Relaxed structures from a DFT study of gaseous IrO2Cl2; name: dichlorodioxoiridium

They can include metastable forms and fragments. An ion may have rearranged or come apart. Learned potentials proposed many of the starting structures.

The neutral form of IrO2Cl2 (2 Cl, 1 Ir and 2 O atoms, doublet), relaxed in ωB97X-D3(BJ):
5
pbc="F F F"
Ir -0.15 0.238 0.072
O -0.201 1.583 -0.969
O -0.994 0.293 1.548
Cl 1.937 -0.469 0.375
Cl -0.592 -1.645 -1.026

The cation of IrO2Cl2 (2 Cl, 1 Ir and 2 O atoms, charge +1, singlet), relaxed in ωB97X-D3(BJ):
5
pbc="F F F"
Ir -0.21 0.256 0.066
O -0.252 1.451 -1.082
O -1.05 0.139 1.492
Cl 1.887 -0.184 0.491
Cl -0.375 -1.662 -0.967

The anion of IrO2Cl2 (2 Cl, 1 Ir and 2 O atoms, charge -1, singlet), relaxed in ωB97X-D3(BJ):
5
pbc="F F F"
Ir 0 0 0
O 0.411 0.802 -1.428
O -0.413 -0.8 1.429
Cl 1.822 1.038 1.105
Cl -1.821 -1.041 -1.106
